Relaxed surfaces of Co5Pd10B (I4)

Miller indices refer to the conventional cell with roughly a = 6.1 Å, c = 11.5 Å. A slab's termination, or an adsorbate's site, needn't be the most stable one. Unless it was free, the lattice is the bulk crystal's, which may come from another functional.

A (213) slab (4 B, 20 Co and 40 Pd atoms, net moment 51.2 μB), relaxed in r2SCAN with the first 32 atoms held:
64
Lattice="7.1671 0 0 2.6638 13.558 0 0 0 22.1923" pbc="T T F"
B 4.161 13.285 6.044
Pd 2.509 9.4 6.846
Pd 0.893 1.342 6.929
Pd 1.421 3.98 6.935
Pd 1.95 6.617 6.856
Pd 2.968 12.058 6.949
Co 5.536 0.378 7.039
Pd 3.643 2.141 7.035
Co 6.053 3.086 7.028
Pd 4.174 4.84 7.03
Co 6.593 5.778 7.029
Pd 4.68 7.521 7.029
Co 7.022 8.483 7.047
Pd 5.198 10.25 7.039
Co 7.629 11.101 7.016
Pd 5.855 12.947 7.021
B 8.714 8.145 8.122
Pd 6.477 1.473 9.124
Pd 7.049 4.285 9.098
Pd 8.538 12.404 9.108
Co 3.929 0.655 9.21
Co 4.442 3.352 9.159
Co 5.023 6.035 9.159
Pd 7.488 6.94 9.21
Co 5.558 8.797 9.17
Pd 8.059 9.752 9.184
Co 6.058 11.451 9.199
Pd 2.03 2.419 9.253
Pd 2.551 5.114 9.266
Pd 3.181 7.824 9.338
Pd 3.621 10.571 9.268
Pd 4.141 13.266 9.28
B 6.03 3.033 10.357
Pd 5.877 7.31 11.341
Co 2.391 0.913 11.393
Co 2.957 3.69 11.402
Pd 5.414 4.645 11.425
Co 3.424 6.33 11.433
Pd 6.479 9.943 11.373
Co 4.488 11.798 11.401
Pd 7.051 12.71 11.353
Pd 7.074 0.007 11.453
Pd 4.842 1.814 11.46
Pd 7.701 2.724 11.534
Pd 8.142 5.457 11.474
Pd 8.643 8.146 11.455
Co 3.955 9.098 11.479
Pd 9.209 10.869 11.486
B 6.088 11.476 12.694
Co 1.854 6.699 13.531
Co 2.363 9.326 13.499
Co 2.932 12.157 13.538
Co 0.737 1.249 13.567
Pd 3.166 2.23 13.555
Co 1.3 4.041 13.581
Pd 3.741 4.902 13.584
Pd 4.3 7.588 13.562
Pd 5.499 0.344 13.689
Pd 6.025 3.067 13.699
Pd 6.531 5.79 13.659
Pd 7.079 8.448 13.659
Pd 4.758 10.285 13.709
Pd 5.362 13.122 13.68
Pd 7.693 11.158 13.869

A (213) slab with H2O added as an adsorbate (4 B, 20 Co, 2 H, 1 O and 40 Pd atoms, net moment 51.6 μB), relaxed in r2SCAN with the first 32 atoms held:
67
Lattice="7.1671 0 0 2.6638 13.558 0 0 0 22.1923" pbc="T T F"
Pd 7.648 11.169 5.843
Pd 5.461 0.353 5.999
Pd 5.989 3.072 5.985
Pd 6.496 5.793 6.025
Pd 7.056 8.451 6.016
Pd 4.756 10.286 6.012
Pd 5.336 13.117 6.038
Co 0.706 1.248 6.083
Pd 3.14 2.228 6.143
Co 1.269 4.047 6.083
Pd 3.717 4.903 6.119
Co 1.829 6.691 6.124
Pd 4.271 7.598 6.145
Co 2.902 12.138 6.129
Co 2.355 9.362 6.163
B 6.067 11.483 7.052
Pd 7.684 2.715 8.122
Pd 7.054 0.005 8.194
Pd 8.124 5.462 8.192
Pd 8.645 8.157 8.18
Pd 9.197 10.868 8.207
Co 2.36 0.926 8.3
Pd 4.824 1.831 8.25
Co 2.895 3.687 8.29
Pd 5.396 4.643 8.276
Co 3.394 6.342 8.261
Co 3.929 9.104 8.25
Pd 6.477 9.922 8.335
Co 4.442 11.801 8.301
Pd 5.874 7.295 8.352
Pd 7.049 12.734 8.362
B 6.05 3.036 9.338
Pd 2.02 2.424 10.425
Pd 2.534 5.137 10.433
Pd 3.15 7.835 10.357
Pd 3.589 10.579 10.425
Pd 4.147 13.265 10.404
Co 3.917 0.66 10.497
Pd 6.498 1.464 10.537
Co 4.415 3.358 10.521
Co 5.008 6.038 10.509
Pd 7.496 6.958 10.49
Co 5.531 8.806 10.518
Pd 8.056 9.725 10.533
Co 6.045 11.449 10.469
Pd 7.048 4.3 10.57
Pd 8.514 12.369 10.603
B 1.597 8.124 11.664
Co 5.515 0.418 12.61
Co 6.049 3.073 12.634
Co 6.585 5.775 12.644
Co 7.011 8.448 12.647
Pd 5.205 10.243 12.627
Pd 5.825 12.952 12.649
Pd 3.627 2.146 12.654
Pd 1.399 3.973 12.748
Pd 4.172 4.833 12.651
Pd 4.669 7.508 12.655
Pd 2.987 12.077 12.725
Pd 0.89 1.34 12.757
Co 7.651 11.077 12.792
Pd 1.952 6.589 12.894
Pd 2.556 9.408 12.868
B 4.161 13.298 13.675
O 7.667 11.415 14.887
H 8.504 11.872 15.065
H 6.965 12.063 15.057

A (213) slab with H2O added as an adsorbate (4 B, 20 Co, 2 H, 1 O and 40 Pd atoms, net moment 51.5 μB), relaxed in r2SCAN with the first 32 atoms held:
67
Lattice="7.1671 0 0 2.6638 13.558 0 0 0 22.1923" pbc="T T F"
B 4.161 13.285 6.044
Pd 2.509 9.4 6.846
Pd 0.893 1.342 6.929
Pd 1.421 3.98 6.935
Pd 1.95 6.617 6.856
Pd 2.968 12.058 6.949
Co 5.536 0.378 7.039
Pd 3.643 2.141 7.035
Co 6.053 3.086 7.028
Pd 4.174 4.84 7.03
Co 6.593 5.778 7.029
Pd 4.68 7.521 7.029
Co 7.022 8.483 7.047
Pd 5.198 10.25 7.039
Co 7.629 11.101 7.016
Pd 5.855 12.947 7.021
B 8.714 8.145 8.122
Pd 6.477 1.473 9.124
Pd 7.049 4.285 9.098
Pd 8.538 12.404 9.108
Co 3.929 0.655 9.21
Co 4.442 3.352 9.159
Co 5.023 6.035 9.159
Pd 7.488 6.94 9.21
Co 5.558 8.797 9.17
Pd 8.059 9.752 9.184
Co 6.058 11.451 9.199
Pd 2.03 2.419 9.253
Pd 2.551 5.114 9.266
Pd 3.181 7.824 9.338
Pd 3.621 10.571 9.268
Pd 4.141 13.266 9.28
B 6.05 3.03 10.368
Pd 5.865 7.317 11.334
Pd 7.048 0.012 11.446
Co 2.37 0.891 11.4
Pd 4.83 1.809 11.434
Co 2.953 3.706 11.38
Pd 5.405 4.652 11.404
Co 3.412 6.351 11.446
Pd 8.633 8.146 11.449
Pd 6.476 9.948 11.373
Co 4.481 11.801 11.397
Pd 7.032 12.707 11.355
Pd 8.141 5.441 11.5
Co 3.956 9.109 11.458
Pd 9.206 10.865 11.476
Pd 0.553 2.733 11.577
B 6.064 11.47 12.705
Co 0.711 1.187 13.548
Pd 3.15 2.212 13.52
Co 1.838 6.697 13.531
Co 2.339 9.293 13.51
Co 2.929 12.138 13.511
Pd 3.726 4.894 13.569
Pd 6.48 5.775 13.644
Pd 4.284 7.579 13.561
Pd 5.473 0.339 13.687
Pd 5.949 3.047 13.675
Co 1.264 4.045 13.718
Pd 7.056 8.43 13.653
Pd 4.742 10.264 13.701
Pd 5.366 13.111 13.706
Pd 7.691 11.143 13.851
O 1.229 3.785 15.849
H 1.792 3.015 16.012
H 7.488 3.479 16.005

A (213) slab with NH3 added as an adsorbate (4 B, 20 Co, 3 H, 1 N and 40 Pd atoms, net moment 51.7 μB), relaxed in r2SCAN with the first 32 atoms held:
68
Lattice="7.1671 0 0 2.6638 13.558 0 0 0 22.1923" pbc="T T F"
Pd 7.648 11.169 5.843
Pd 5.461 0.353 5.999
Pd 5.989 3.072 5.985
Pd 6.496 5.793 6.025
Pd 7.056 8.451 6.016
Pd 4.756 10.286 6.012
Pd 5.336 13.117 6.038
Co 0.706 1.248 6.083
Pd 3.14 2.228 6.143
Co 1.269 4.047 6.083
Pd 3.717 4.903 6.119
Co 1.829 6.691 6.124
Pd 4.271 7.598 6.145
Co 2.902 12.138 6.129
Co 2.355 9.362 6.163
B 6.067 11.483 7.052
Pd 7.684 2.715 8.122
Pd 7.054 0.005 8.194
Pd 8.124 5.462 8.192
Pd 8.645 8.157 8.18
Pd 9.197 10.868 8.207
Co 2.36 0.926 8.3
Pd 4.824 1.831 8.25
Co 2.895 3.687 8.29
Pd 5.396 4.643 8.276
Co 3.394 6.342 8.261
Co 3.929 9.104 8.25
Pd 6.477 9.922 8.335
Co 4.442 11.801 8.301
Pd 5.874 7.295 8.352
Pd 7.049 12.734 8.362
B 6.05 3.036 9.338
Pd 2.022 2.423 10.419
Pd 2.529 5.133 10.419
Pd 3.151 7.836 10.362
Pd 3.607 10.571 10.436
Pd 4.149 13.262 10.415
Co 3.917 0.625 10.499
Co 4.425 3.351 10.525
Co 5.011 6.053 10.505
Pd 7.499 6.947 10.489
Co 5.539 8.808 10.53
Pd 8.075 9.707 10.5
Co 6.059 11.45 10.483
Pd 6.479 1.487 10.573
Pd 7.021 4.282 10.616
Pd 8.556 12.368 10.554
B 8.761 8.124 11.669
Co 5.511 0.337 12.598
Pd 3.65 2.129 12.629
Pd 4.162 4.851 12.627
Co 6.583 5.801 12.646
Co 7.005 8.462 12.642
Co 7.622 11.091 12.646
Pd 0.917 1.318 12.745
Pd 1.46 3.956 12.731
Pd 4.657 7.521 12.664
Pd 5.196 10.243 12.657
Pd 2.95 12.052 12.744
Pd 5.821 12.93 12.69
Co 6.078 3.072 12.827
Pd 1.945 6.58 12.892
Pd 2.505 9.408 12.908
B 4.132 13.272 13.68
N 6.055 3.184 14.906
H 6.908 3.626 15.233
H 6.024 2.246 15.295
H 5.263 3.706 15.268

A (213) slab with NH3 added as an adsorbate (4 B, 20 Co, 3 H, 1 N and 40 Pd atoms, net moment 51.5 μB), relaxed in r2SCAN with the first 32 atoms held:
68
Lattice="7.1671 0 0 2.6638 13.558 0 0 0 22.1923" pbc="T T F"
B 4.161 13.285 6.044
Pd 2.509 9.4 6.846
Pd 0.893 1.342 6.929
Pd 1.421 3.98 6.935
Pd 1.95 6.617 6.856
Pd 2.968 12.058 6.949
Co 5.536 0.378 7.039
Pd 3.643 2.141 7.035
Co 6.053 3.086 7.028
Pd 4.174 4.84 7.03
Co 6.593 5.778 7.029
Pd 4.68 7.521 7.029
Co 7.022 8.483 7.047
Pd 5.198 10.25 7.039
Co 7.629 11.101 7.016
Pd 5.855 12.947 7.021
B 8.714 8.145 8.122
Pd 6.477 1.473 9.124
Pd 7.049 4.285 9.098
Pd 8.538 12.404 9.108
Co 3.929 0.655 9.21
Co 4.442 3.352 9.159
Co 5.023 6.035 9.159
Pd 7.488 6.94 9.21
Co 5.558 8.797 9.17
Pd 8.059 9.752 9.184
Co 6.058 11.451 9.199
Pd 2.03 2.419 9.253
Pd 2.551 5.114 9.266
Pd 3.181 7.824 9.338
Pd 3.621 10.571 9.268
Pd 4.141 13.266 9.28
B 6.049 3.024 10.364
Pd 5.865 7.314 11.333
Pd 7.056 0.008 11.444
Co 2.368 0.905 11.385
Pd 4.828 1.811 11.439
Co 2.953 3.696 11.38
Pd 5.414 4.646 11.401
Co 3.416 6.346 11.429
Pd 8.626 8.143 11.446
Pd 6.466 9.944 11.374
Co 4.475 11.796 11.402
Pd 7.033 12.706 11.351
Pd 8.153 5.442 11.511
Co 3.944 9.104 11.474
Pd 9.199 10.87 11.482
Pd 0.543 2.745 11.576
B 6.077 11.473 12.701
Pd 3.14 2.227 13.52
Co 1.851 6.723 13.522
Co 2.346 9.318 13.487
Co 2.913 12.165 13.532
Co 0.705 1.219 13.554
Pd 3.745 4.911 13.55
Pd 6.479 5.797 13.635
Pd 4.289 7.596 13.563
Pd 5.47 0.336 13.681
Pd 5.952 3.057 13.682
Pd 7.066 8.441 13.658
Pd 4.739 10.29 13.71
Pd 5.342 13.119 13.677
Co 1.254 4.035 13.75
Pd 7.685 11.149 13.869
N 1.36 4.131 15.83
H 1.062 3.248 16.232
H 2.301 4.327 16.159
H 7.91 4.86 16.176

A (213) slab (4 B, 20 Co and 40 Pd atoms, net moment 51.8 μB), relaxed in r2SCAN with the first 32 atoms held:
64
Lattice="7.1671 0 0 2.6638 13.558 0 0 0 22.1923" pbc="T T F"
Pd 7.648 11.169 5.843
Pd 5.461 0.353 5.999
Pd 5.989 3.072 5.985
Pd 6.496 5.793 6.025
Pd 7.056 8.451 6.016
Pd 4.756 10.286 6.012
Pd 5.336 13.117 6.038
Co 0.706 1.248 6.083
Pd 3.14 2.228 6.143
Co 1.269 4.047 6.083
Pd 3.717 4.903 6.119
Co 1.829 6.691 6.124
Pd 4.271 7.598 6.145
Co 2.902 12.138 6.129
Co 2.355 9.362 6.163
B 6.067 11.483 7.052
Pd 7.684 2.715 8.122
Pd 7.054 0.005 8.194
Pd 8.124 5.462 8.192
Pd 8.645 8.157 8.18
Pd 9.197 10.868 8.207
Co 2.36 0.926 8.3
Pd 4.824 1.831 8.25
Co 2.895 3.687 8.29
Pd 5.396 4.643 8.276
Co 3.394 6.342 8.261
Co 3.929 9.104 8.25
Pd 6.477 9.922 8.335
Co 4.442 11.801 8.301
Pd 5.874 7.295 8.352
Pd 7.049 12.734 8.362
B 6.05 3.036 9.338
Pd 2.024 2.422 10.427
Pd 2.531 5.139 10.433
Pd 3.158 7.837 10.359
Pd 3.603 10.575 10.435
Pd 4.156 13.263 10.42
Co 3.923 0.647 10.502
Pd 6.494 1.466 10.538
Co 4.416 3.364 10.522
Co 5.006 6.031 10.51
Pd 7.496 6.959 10.496
Co 5.542 8.813 10.529
Pd 8.077 9.711 10.501
Co 6.059 11.449 10.483
Pd 7.048 4.299 10.573
Pd 8.545 12.371 10.564
B 1.605 8.13 11.666
Co 5.525 0.379 12.613
Co 6.045 3.078 12.64
Co 6.583 5.784 12.643
Co 7.015 8.474 12.647
Pd 0.885 1.344 12.749
Pd 3.635 2.138 12.65
Pd 1.398 3.974 12.747
Pd 4.169 4.836 12.654
Pd 4.668 7.518 12.655
Pd 5.197 10.249 12.654
Co 7.623 11.094 12.651
Pd 2.954 12.065 12.741
Pd 5.839 12.941 12.683
Pd 1.949 6.593 12.896
Pd 2.514 9.416 12.904
B 4.143 13.294 13.651
